Relaxed structures from a DFT study of Hg on Zn's site at the intrinsic stacking fault on (111) in ZnTe (F-43m)

They can include metastable forms and reference structures, such as a clean host or a free molecule. Learned potentials proposed many of the starting structures, and made any amorphous part.

A guest at one site (HgTe96Zn95), relaxed in r2SCAN:
192
Lattice="12.9704 -7.4884 0 0 14.9769 0 0 0 28.2747" pbc="T T T"
Te 6.485 -3.744 2.625
Te 10.811 -3.746 2.63
Te 0 0 2.629
Te 4.324 0 2.629
Te 8.647 0 2.625
Te 2.162 3.744 2.629
Te 6.483 3.743 2.63
Te 10.81 3.744 2.625
Te 0 7.487 2.625
Te 4.324 7.487 2.625
Te 8.648 7.489 2.625
Te 2.162 11.235 2.63
Zn 8.646 -4.992 3.505
Zn 2.162 -1.246 3.513
Zn 6.486 -1.249 3.508
Zn 10.808 -1.248 3.505
Zn 0.002 2.494 3.513
Zn 4.322 2.495 3.513
Zn 8.648 2.497 3.505
Zn 2.162 6.24 3.508
Zn 6.487 6.241 3.505
Zn 10.808 6.24 3.508
Zn 0.001 9.983 3.505
Zn 4.324 9.983 3.505
Te 8.644 -4.989 6.15
Te 2.162 -1.245 6.16
Te 6.485 -1.248 6.154
Te 10.805 -1.247 6.15
Te 0.003 2.495 6.16
Te 4.321 2.495 6.16
Te 8.651 2.499 6.15
Te 2.162 6.24 6.154
Te 6.49 6.242 6.15
Te 10.809 6.241 6.154
Te 0.001 9.98 6.15
Te 4.323 9.98 6.15
Zn 10.804 -6.237 7.028
Zn 8.646 -2.495 7.038
Zn 12.965 -2.494 7.028
Zn 10.809 1.248 7.034
Zn 6.49 1.251 7.029
Zn 4.329 4.995 7.029
Zn 8.648 4.993 7.037
Zn 2.162 8.735 7.038
Zn 6.486 8.737 7.034
Zn 0.001 12.475 7.028
Zn 4.323 12.475 7.029
Zn 2.162 1.248 7.058
Te 10.797 -6.235 9.672
Te 8.646 -2.496 9.685
Te 12.96 -2.488 9.672
Te 2.162 1.249 9.707
Te 10.809 1.249 9.679
Te 6.497 1.254 9.672
Te 4.334 5 9.672
Te 8.648 4.993 9.685
Te 2.162 8.736 9.685
Te 6.485 8.737 9.679
Te -0.001 12.469 9.672
Te 4.325 12.469 9.672
Zn 4.343 -0.011 10.541
Zn 2.162 3.767 10.541
Zn 12.951 7.478 10.541
Zn 10.808 -3.743 10.574
Zn 8.651 0 10.571
Zn 12.968 0.004 10.571
Zn 6.486 3.745 10.574
Zn 10.807 3.741 10.571
Zn 4.325 7.492 10.571
Zn 8.643 7.489 10.571
Zn 2.162 11.232 10.573
Zn 6.487 11.23 10.571
Te 10.815 -3.748 13.232
Te 4.447 -0.071 13.183
Te 8.671 -0.009 13.228
Te 12.966 0.027 13.228
Te 6.478 3.741 13.232
Te 10.788 3.729 13.228
Te 2.161 3.888 13.184
Te 12.847 7.418 13.183
Te 4.328 7.515 13.228
Te 8.622 7.48 13.228
Te 2.161 11.241 13.232
Te 6.505 11.217 13.228
Zn 8.655 -2.5 14.124
Zn 12.952 -2.46 14.128
Hg 2.162 1.249 14.145
Zn 6.525 1.246 14.128
Zn 10.808 1.249 14.131
Zn 4.341 5.029 14.127
Zn 8.638 4.988 14.124
Zn 12.948 4.96 14.127
Zn 2.162 8.747 14.124
Zn 6.485 8.737 14.131
Zn 10.769 8.734 14.127
Zn 4.345 12.448 14.127
Te 10.807 -6.241 16.782
Te 4.324 -2.497 16.782
Te 8.647 -2.496 16.78
Te 6.486 1.248 16.782
Te 10.808 1.248 16.785
Te 0 4.994 16.782
Te 4.323 4.994 16.782
Te 8.646 4.992 16.78
Te 12.969 4.992 16.782
Te 2.162 8.738 16.78
Te 6.485 8.737 16.785
Te 2.162 1.249 16.946
Zn 6.486 -3.744 17.67
Zn 10.808 -3.744 17.67
Zn 4.349 -0.015 17.705
Zn 8.647 -0.001 17.67
Zn 6.485 3.745 17.67
Zn 10.808 3.745 17.67
Zn 2.162 3.774 17.705
Zn 0 7.49 17.67
Zn 4.323 7.489 17.67
Zn 8.647 7.488 17.67
Zn 12.945 7.474 17.705
Zn 2.161 11.233 17.67
Te 6.488 -3.745 20.316
Te 10.81 -3.745 20.315
Te 4.337 -0.008 20.345
Te 8.649 -0.003 20.317
Te 6.484 3.743 20.315
Te 10.805 3.744 20.316
Te 2.162 3.759 20.345
Te 0.001 7.491 20.317
Te 4.322 7.491 20.317
Te 8.645 7.486 20.316
Te 12.957 7.481 20.345
Te 2.162 11.234 20.315
Zn 12.969 -4.992 21.205
Zn 6.498 -1.255 21.215
Zn 10.811 -1.249 21.197
Zn 4.325 2.497 21.205
Zn 8.645 2.494 21.197
Zn 6.482 6.24 21.197
Zn 10.796 6.233 21.215
Zn 2.162 6.255 21.215
Zn -0.001 9.987 21.197
Zn 4.325 9.987 21.197
Zn 8.648 9.982 21.197
Zn 2.162 13.727 21.205
Te 8.648 -4.994 23.845
Te 10.81 -1.249 23.845
Te 8.646 2.494 23.845
Te 6.484 6.239 23.845
Te 0 9.986 23.845
Te 4.324 9.986 23.845
Te 6.491 -1.252 23.858
Te -0.001 2.496 23.851
Te 4.325 2.496 23.851
Te 2.162 6.246 23.858
Te 10.803 6.237 23.857
Te 2.162 13.727 23.851
Zn 10.808 -6.241 24.73
Zn 4.324 -2.497 24.73
Zn 8.653 -2.5 24.732
Zn 2.162 1.248 24.73
Zn 6.486 1.247 24.731
Zn 10.809 1.247 24.725
Zn 0 4.993 24.73
Zn 4.324 4.993 24.731
Zn 8.641 4.988 24.732
Zn 2.162 8.743 24.732
Zn 6.485 8.736 24.725
Zn -0.001 12.48 24.73
Te 10.809 -6.241 27.376
Te 4.324 -2.497 27.376
Te 8.65 -2.499 27.377
Te 2.162 1.247 27.376
Te 6.485 1.247 27.376
Te 10.809 1.247 27.372
Te 0 4.992 27.376
Te 4.323 4.992 27.376
Te 8.644 4.99 27.377
Te 2.162 8.739 27.377
Te 6.485 8.736 27.372
Te 0 12.48 27.376
Zn 6.486 -3.745 28.254
Zn 10.811 -3.746 28.259
Zn 0 -0.001 28.257
Zn 4.324 -0.001 28.257
Zn 8.648 -0.001 28.254
Zn 2.162 3.743 28.257
Zn 6.483 3.742 28.259
Zn 10.808 3.743 28.254
Zn 0 7.488 28.254
Zn 4.324 7.489 28.254
Zn 8.646 7.487 28.254
Zn 2.162 11.235 28.259

A guest at one site (HgTe96Zn95), relaxed in r2SCAN:
192
Lattice="12.9704 -7.4884 0 0 14.9769 0 0 0 28.2747" pbc="T T T"
Te 6.477 -3.739 2.619
Te 10.809 -3.746 2.624
Te 0.001 0 2.627
Te 4.323 0.001 2.624
Te 8.647 0 2.629
Te 2.163 3.743 2.624
Te 6.494 3.749 2.619
Te 10.81 3.744 2.624
Te 0 7.478 2.619
Te 4.324 7.488 2.629
Te 8.648 7.489 2.624
Te 2.161 11.233 2.624
Zn 8.638 -4.987 3.49
Zn 10.808 -1.252 3.509
Zn 2.162 -1.248 3.509
Zn 6.483 -1.246 3.508
Zn 0.001 2.496 3.509
Zn 4.333 2.501 3.49
Zn 8.651 2.497 3.508
Zn 2.163 6.237 3.508
Zn 6.488 6.243 3.508
Zn 10.809 6.24 3.509
Zn 0.001 9.974 3.49
Zn 4.321 9.985 3.508
Te 8.628 -4.982 6.133
Te 4.343 2.507 6.132
Te 0 9.962 6.132
Te 10.808 -1.255 6.156
Te 2.162 -1.248 6.156
Te 6.481 -1.245 6.156
Te 0.001 2.495 6.156
Te 8.653 2.498 6.156
Te 2.163 6.234 6.156
Te 6.491 6.244 6.156
Te 10.81 6.24 6.156
Te 4.318 9.987 6.156
Zn 10.789 -6.229 7.004
Zn 4.323 -2.495 7.043
Zn 8.642 -2.494 7.037
Zn 10.81 1.241 7.036
Zn 2.183 1.26 7.003
Zn 6.491 1.252 7.037
Zn 0.001 4.99 7.042
Zn 4.33 4.995 7.036
Zn 8.649 4.993 7.043
Zn 2.162 8.73 7.037
Zn 6.48 8.74 7.037
Zn 0.001 12.457 7.003
Te 10.684 -6.168 9.636
Te 2.288 1.321 9.636
Te 0 12.335 9.636
Te 4.318 -2.493 9.691
Te 8.626 -2.482 9.684
Te 10.806 1.222 9.684
Te 6.509 1.259 9.684
Te 0.001 4.985 9.691
Te 4.345 5.007 9.684
Te 8.654 4.996 9.691
Te 2.165 8.711 9.684
Te 6.462 8.747 9.684
Zn 6.477 -3.739 10.58
Zn 10.787 -3.711 10.581
Hg 0.001 0 10.574
Zn 4.365 0.002 10.58
Zn 8.647 0 10.581
Zn 6.494 3.749 10.58
Zn 10.791 3.707 10.581
Zn 2.184 3.778 10.58
Zn 0.001 7.479 10.58
Zn 4.324 7.488 10.581
Zn 8.607 7.49 10.58
Zn 2.18 11.197 10.58
Te 6.485 -3.744 13.237
Te 10.808 -3.744 13.236
Te 4.324 0 13.236
Te 8.647 0 13.236
Te 2.162 3.744 13.236
Te 6.485 3.744 13.236
Te 10.809 3.743 13.236
Te 0 7.488 13.236
Te 4.324 7.488 13.236
Te 8.647 7.489 13.236
Te 2.162 11.232 13.236
Te 0 0 13.384
Zn 4.324 -2.496 14.13
Zn 8.648 -2.496 14.128
Zn 6.485 1.247 14.128
Zn 10.808 1.248 14.128
Zn 0 4.993 14.13
Zn 4.323 4.993 14.128
Zn 8.646 4.992 14.13
Zn 2.163 8.737 14.128
Zn 6.485 8.735 14.129
Zn 10.788 -6.229 14.161
Zn 2.183 1.26 14.162
Zn 0 12.456 14.161
Te 10.798 -6.234 16.811
Te 4.322 -2.495 16.786
Te 8.646 -2.495 16.784
Te 6.487 1.249 16.784
Te 10.809 1.246 16.784
Te 2.173 1.254 16.811
Te 0 4.991 16.786
Te 4.325 4.993 16.784
Te 8.648 4.993 16.786
Te 2.162 8.735 16.784
Te 6.484 8.737 16.784
Te 0 12.468 16.811
Zn 6.485 -3.744 17.67
Zn 10.806 -3.736 17.682
Zn 0 0 17.671
Zn 4.333 -0.002 17.681
Zn 8.647 0 17.67
Zn 6.486 3.745 17.67
Zn 10.803 3.738 17.681
Zn 2.165 3.753 17.681
Zn 0 7.488 17.67
Zn 4.324 7.489 17.67
Zn 8.639 7.487 17.681
Zn 2.168 11.226 17.681
Te 6.486 -3.745 20.316
Te 10.809 -3.741 20.324
Te 0 0 20.318
Te 4.327 -0.002 20.324
Te 8.647 0 20.316
Te 2.162 3.748 20.324
Te 6.484 3.744 20.316
Te 10.806 3.742 20.324
Te 0 7.489 20.316
Te 4.324 7.488 20.316
Te 8.644 7.487 20.324
Te 2.165 11.231 20.324
Zn 8.647 -4.992 21.2
Zn 6.489 -1.25 21.201
Zn 2.162 -1.248 21.199
Zn 10.809 -1.244 21.201
Zn 0 2.496 21.199
Zn 4.324 2.496 21.2
Zn 8.644 2.494 21.201
Zn 2.162 6.244 21.201
Zn 6.482 6.238 21.201
Zn 10.809 6.241 21.199
Zn 0 9.984 21.2
Zn 4.327 9.983 21.201
Te 8.647 -4.992 23.847
Te 2.161 -1.248 23.845
Te 6.487 -1.249 23.846
Te 10.809 -1.247 23.846
Te 0 2.495 23.845
Te 4.324 2.496 23.847
Te 8.646 2.495 23.846
Te 2.162 6.242 23.846
Te 6.484 6.24 23.846
Te 10.809 6.241 23.845
Te 0 9.984 23.846
Te 4.325 9.984 23.846
Zn 10.809 -6.241 24.726
Zn 4.323 -2.496 24.723
Zn 8.648 -2.496 24.728
Zn 2.162 1.248 24.726
Zn 6.485 1.247 24.728
Zn 10.808 1.249 24.728
Zn 0 4.992 24.723
Zn 4.323 4.992 24.728
Zn 8.647 4.992 24.723
Zn 2.162 8.737 24.728
Zn 6.486 8.736 24.728
Zn 0 12.481 24.726
Te 10.809 -6.241 27.373
Te 4.322 -2.495 27.368
Te 8.647 -2.496 27.374
Te 2.162 1.248 27.373
Te 6.486 1.248 27.374
Te 10.809 1.248 27.374
Te 0 4.99 27.368
Te 4.324 4.993 27.374
Te 8.649 4.993 27.368
Te 2.162 8.736 27.374
Te 6.485 8.736 27.374
Te 0 12.481 27.372
Zn 6.482 -3.742 28.249
Zn 6.489 3.746 28.249
Zn 0 7.485 28.249
Zn 10.81 -3.745 28.253
Zn 0 0 28.255
Zn 4.323 -0.001 28.253
Zn 8.647 0 28.256
Zn 2.161 3.744 28.252
Zn 10.809 3.745 28.253
Zn 4.324 7.488 28.257
Zn 8.648 7.488 28.253
Zn 2.162 11.233 28.253

A guest at one site (HgTe96Zn95), relaxed in r2SCAN:
192
Lattice="12.9704 -7.4884 0 0 14.9769 0 0 0 28.2747" pbc="T T T"
Te 6.489 -3.746 2.633
Te 10.809 -3.744 2.632
Te 0 0 2.631
Te 4.324 0 2.632
Te 8.647 0 2.626
Te 2.162 3.744 2.632
Te 6.482 3.742 2.633
Te 10.809 3.744 2.632
Te 0 7.492 2.633
Te 4.324 7.488 2.626
Te 8.647 7.488 2.632
Te 2.162 11.233 2.632
Zn 8.65 -4.994 3.516
Zn 2.162 -1.248 3.513
Zn 6.487 -1.248 3.509
Zn 10.809 -1.247 3.509
Zn 0 2.496 3.513
Zn 4.322 2.495 3.516
Zn 8.647 2.495 3.509
Zn 2.163 6.241 3.509
Zn 6.485 6.24 3.509
Zn 10.809 6.241 3.513
Zn 0.001 9.987 3.516
Zn 4.325 9.984 3.509
Te 8.649 -4.994 6.161
Te 2.162 -1.248 6.159
Te 6.486 -1.247 6.155
Te 10.808 -1.248 6.155
Te 0 2.495 6.159
Te 4.322 2.495 6.161
Te 8.648 2.495 6.155
Te 2.163 6.24 6.155
Te 6.485 6.241 6.155
Te 10.81 6.241 6.159
Te 0 9.987 6.161
Te 4.323 9.984 6.155
Zn 10.811 -6.242 7.045
Zn 4.325 -2.497 7.034
Zn 8.646 -2.496 7.036
Zn 2.16 1.247 7.045
Zn 6.487 1.249 7.036
Zn 10.809 1.247 7.036
Zn 0.001 4.994 7.034
Zn 4.325 4.993 7.036
Zn 8.646 4.992 7.034
Zn 2.162 8.735 7.036
Zn 6.485 8.737 7.036
Zn 0.001 12.483 7.045
Te 10.811 -6.242 9.691
Te 4.326 -2.498 9.679
Te 8.645 -2.495 9.681
Te 2.161 1.247 9.691
Te 6.488 1.25 9.681
Te 10.809 1.245 9.681
Te 0 4.995 9.679
Te 4.327 4.993 9.681
Te 8.645 4.991 9.679
Te 2.162 8.733 9.681
Te 6.483 8.738 9.681
Te 0 12.482 9.691
Zn 6.486 -3.744 10.572
Zn 10.808 -3.739 10.563
Zn 0.001 0 10.592
Zn 4.329 -0.002 10.563
Zn 8.647 0 10.57
Zn 2.163 3.749 10.563
Zn 6.486 3.744 10.572
Zn 10.805 3.741 10.563
Zn 0 7.488 10.572
Zn 4.324 7.488 10.57
Zn 8.643 7.486 10.563
Zn 2.166 11.229 10.563
Te 6.487 -3.746 13.229
Te 10.808 -3.732 13.216
Te 4.335 -0.006 13.216
Te 8.647 -0.001 13.224
Te 6.484 3.743 13.229
Te 10.798 3.737 13.216
Te 2.163 3.757 13.216
Te 0 7.49 13.229
Te 4.324 7.488 13.224
Te 8.636 7.482 13.216
Te 2.173 11.225 13.216
Te 0 -0.001 13.25
Zn 10.789 -6.229 14.089
Zn 4.326 -2.498 14.121
Zn 8.646 -2.494 14.121
Zn 6.489 1.247 14.121
Zn 10.807 1.245 14.121
Zn 2.181 1.259 14.088
Zn 0 4.994 14.121
Zn 4.325 4.995 14.121
Zn 8.645 4.991 14.121
Zn 2.164 8.733 14.121
Zn 6.482 8.735 14.121
Zn 0 12.457 14.088
Te 10.686 -6.169 16.73
Te 2.286 1.319 16.729
Te 0 12.338 16.73
Te 4.319 -2.494 16.777
Te 8.629 -2.48 16.776
Te 10.804 1.223 16.776
Te 6.509 1.256 16.776
Te 0 4.987 16.777
Te 4.343 5.008 16.776
Te 8.652 4.995 16.777
Te 2.167 8.712 16.776
Te 6.462 8.745 16.776
Zn 6.479 -3.74 17.667
Zn 10.791 -3.71 17.669
Hg 0.001 0 17.684
Zn 4.363 -0.001 17.669
Zn 8.647 0 17.674
Zn 6.493 3.748 17.667
Zn 10.789 3.711 17.669
Zn 2.181 3.778 17.669
Zn 0 7.481 17.667
Zn 4.324 7.488 17.674
Zn 8.609 7.487 17.669
Zn 2.182 11.199 17.669
Te 6.485 -3.744 20.313
Te 10.809 -3.743 20.315
Te 4.325 -0.001 20.315
Te 8.647 0 20.319
Te 2.162 3.745 20.315
Te 6.486 3.744 20.313
Te 10.808 3.744 20.315
Te 0 7.488 20.313
Te 4.324 7.488 20.319
Te 8.646 7.487 20.315
Te 2.163 11.232 20.315
Te 0 0 20.48
Zn 8.647 -4.992 21.196
Zn 2.187 -1.263 21.235
Zn 6.486 -1.249 21.2
Zn 10.81 -1.248 21.2
Zn 0 2.525 21.235
Zn 4.324 2.496 21.196
Zn 8.647 2.496 21.2
Zn 2.162 6.241 21.2
Zn 6.485 6.24 21.2
Zn 10.783 6.225 21.236
Zn 0 9.984 21.196
Zn 4.324 9.985 21.2
Te 8.648 -4.993 23.844
Te 6.487 -1.25 23.848
Te 10.81 -1.246 23.848
Te 4.323 2.496 23.844
Te 8.644 2.496 23.848
Te 2.161 6.243 23.848
Te 6.484 6.238 23.848
Te 0 9.986 23.844
Te 4.327 9.984 23.847
Te 2.175 -1.256 23.877
Te 0 2.511 23.877
Te 10.796 6.233 23.877
Zn 10.807 -6.239 24.736
Zn 4.337 -2.504 24.747
Zn 8.65 -2.497 24.728
Zn 2.164 1.249 24.736
Zn 6.484 1.246 24.728
Zn 10.808 1.251 24.728
Zn 0 5.007 24.747
Zn 4.321 4.992 24.728
Zn 8.635 4.985 24.747
Zn 2.163 8.739 24.728
Zn 6.487 8.735 24.728
Zn 0 12.478 24.736
Te 10.808 -6.24 27.382
Te 4.329 -2.499 27.389
Te 8.649 -2.497 27.375
Te 2.163 1.249 27.382
Te 6.484 1.247 27.375
Te 10.809 1.25 27.375
Te 0 4.999 27.389
Te 4.322 4.992 27.375
Te 8.642 4.989 27.389
Te 2.162 8.738 27.375
Te 6.487 8.736 27.375
Te 0 12.479 27.382
Zn 6.492 -3.748 28.263
Zn 10.809 -3.743 28.261
Zn 0 0 28.26
Zn 4.325 0 28.261
Zn 8.647 0 28.255
Zn 2.162 3.745 28.261
Zn 6.48 3.741 28.263
Zn 10.808 3.744 28.261
Zn 0 7.495 28.263
Zn 4.324 7.488 28.255
Zn 8.646 7.488 28.261
Zn 2.163 11.232 28.261

A guest at one site (HgTe96Zn95), relaxed in r2SCAN:
192
Lattice="12.9704 -7.4884 0 0 14.9769 0 0 0 28.2747" pbc="T T T"
Zn 4.347 -0.014 0.02
Zn 2.162 3.771 0.02
Zn 12.948 7.475 0.02
Te 6.488 -3.745 2.633
Te 10.81 -3.745 2.631
Te 8.649 -0.002 2.633
Te 6.485 3.744 2.631
Te 10.806 3.744 2.633
Te 0.001 7.491 2.633
Te 4.323 7.491 2.633
Te 8.645 7.487 2.633
Te 2.162 11.234 2.631
Te 4.337 -0.007 2.662
Te 2.162 3.759 2.662
Te 12.958 7.481 2.662
Zn 8.649 -4.994 3.514
Zn 12.969 -4.991 3.521
Zn 6.498 -1.255 3.531
Zn 10.811 -1.248 3.514
Zn 4.326 2.497 3.522
Zn 8.646 2.494 3.514
Zn 6.483 6.24 3.514
Zn 10.797 6.233 3.531
Zn 2.162 6.255 3.531
Zn 0 9.987 3.514
Zn 4.325 9.987 3.514
Zn 2.162 13.727 3.521
Te 8.648 -4.993 6.161
Te 6.491 -1.251 6.174
Te 2.162 -1.249 6.168
Te 10.81 -1.248 6.161
Te -0.001 2.497 6.168
Te 4.325 2.497 6.168
Te 8.646 2.496 6.161
Te 2.162 6.247 6.174
Te 6.484 6.24 6.161
Te 10.804 6.238 6.174
Te 0 9.986 6.161
Te 4.324 9.986 6.161
Zn 10.808 -6.24 7.047
Zn 4.325 -2.496 7.047
Zn 8.653 -2.499 7.048
Zn 2.162 1.249 7.045
Zn 6.487 1.248 7.047
Zn 10.809 1.249 7.041
Zn 0 4.994 7.047
Zn 4.324 4.994 7.047
Zn 8.642 4.99 7.048
Zn 2.162 8.743 7.048
Zn 6.485 8.737 7.041
Zn -0.001 12.48 7.047
Te 10.809 -6.24 9.692
Te 4.324 -2.496 9.692
Te 8.649 -2.497 9.693
Te 2.162 1.249 9.691
Te 6.486 1.249 9.692
Te 10.809 1.249 9.687
Te 0 4.993 9.692
Te 4.324 4.993 9.692
Te 8.645 4.992 9.693
Te 2.162 8.739 9.693
Te 6.485 8.737 9.687
Te 0 12.481 9.692
Zn 6.486 -3.745 10.575
Zn 10.81 -3.744 10.58
Zn 0 0.001 10.577
Zn 4.324 0.001 10.577
Zn 8.648 0.001 10.575
Zn 2.162 3.745 10.577
Zn 6.484 3.744 10.58
Zn 10.809 3.744 10.575
Zn -0.001 7.49 10.575
Zn 4.325 7.49 10.575
Zn 8.646 7.489 10.575
Zn 2.162 11.235 10.58
Te 10.808 -3.744 13.234
Te 0.001 0 13.232
Te 4.323 0 13.232
Te 8.648 0.002 13.23
Te 12.969 0 13.23
Te 2.162 3.744 13.232
Te 6.486 3.745 13.234
Te 10.81 3.743 13.23
Te 4.325 7.488 13.23
Te 8.647 7.49 13.23
Te 2.162 11.232 13.234
Te 6.484 11.232 13.23
Zn 10.809 -6.241 14.122
Zn 4.324 -2.496 14.122
Zn 8.644 -2.494 14.118
Zn 2.162 1.248 14.124
Zn 6.485 1.248 14.122
Zn 10.809 1.248 14.125
Zn 0.001 4.993 14.122
Zn 4.323 4.993 14.122
Zn 8.65 4.994 14.118
Zn 2.162 8.733 14.117
Zn 6.485 8.737 14.125
Zn -0.001 12.481 14.122
Te 10.81 -6.24 16.775
Te 4.323 -2.496 16.775
Te 8.639 -2.491 16.77
Te 2.162 1.248 16.778
Te 6.485 1.249 16.775
Te 10.809 1.248 16.779
Te 0 4.991 16.775
Te 4.325 4.991 16.775
Te 8.656 4.997 16.77
Te 2.162 8.726 16.77
Te 6.486 8.736 16.779
Te 0.002 12.481 16.775
Zn 10.8 -3.739 17.647
Zn 6.496 3.75 17.647
Zn 2.162 11.221 17.646
Zn 6.483 -3.744 17.664
Zn 0.001 0 17.664
Zn 4.324 0 17.664
Zn 8.646 0.002 17.664
Zn 2.162 3.744 17.664
Zn 10.812 3.745 17.663
Zn 0 7.485 17.663
Zn 4.325 7.485 17.663
Zn 8.65 7.491 17.663
Te 10.79 -3.734 20.287
Te 0.002 0 20.309
Te 4.323 0 20.309
Te 8.643 0.003 20.309
Te 2.162 3.742 20.309
Te 10.815 3.745 20.309
Te 6.505 3.755 20.287
Te -0.001 7.482 20.309
Te 4.326 7.482 20.309
Te 8.652 7.492 20.309
Te 2.162 11.21 20.286
Te 6.48 11.234 20.309
Zn 8.642 -4.99 21.19
Zn 12.951 -4.981 21.157
Zn 6.484 -1.248 21.194
Zn 10.804 -1.246 21.191
Zn 4.344 2.507 21.157
Zn 8.653 2.499 21.191
Zn 2.163 6.238 21.194
Zn 6.492 6.243 21.19
Zn 10.811 6.241 21.194
Zn 0.001 9.977 21.19
Zn 4.324 9.978 21.19
Zn 2.163 13.704 21.157
Te 12.847 -4.922 23.79
Te 6.481 -1.246 23.843
Te 10.789 -1.234 23.839
Te 8.67 2.505 23.839
Te 12.968 2.47 23.838
Te 4.448 2.567 23.79
Te 2.162 6.234 23.842
Te 10.814 6.243 23.842
Te 6.506 6.255 23.839
Te 4.327 9.959 23.839
Te 8.625 9.994 23.839
Te 2.162 13.584 23.79
Zn 8.64 -2.492 24.728
Zn 12.952 -2.463 24.728
Hg 2.163 1.247 24.73
Zn 6.525 1.247 24.728
Zn 10.809 1.247 24.731
Zn 4.344 5.026 24.728
Zn 8.656 4.996 24.728
Zn 12.951 4.957 24.728
Zn 2.162 8.727 24.728
Zn 6.486 8.736 24.731
Zn 10.77 8.736 24.729
Zn 4.344 12.446 24.728
Te 10.809 -6.241 27.376
Te 4.325 -2.496 27.375
Te 8.647 -2.496 27.375
Te 6.486 1.247 27.376
Te 10.809 1.248 27.378
Te 0.001 4.993 27.375
Te 4.324 4.993 27.376
Te 8.648 4.992 27.375
Te 2.162 8.736 27.375
Te 6.486 8.736 27.378
Te 0 12.48 27.375
Te 2.162 1.248 27.532
Zn 6.485 -3.744 28.26
Zn 10.809 -3.744 28.258
Zn 8.647 0 28.26
Zn 6.486 3.744 28.258
Zn 10.809 3.744 28.26
Zn 0.001 7.488 28.26
Zn 4.324 7.488 28.26
Zn 8.648 7.488 28.26
Zn 2.162 11.232 28.258
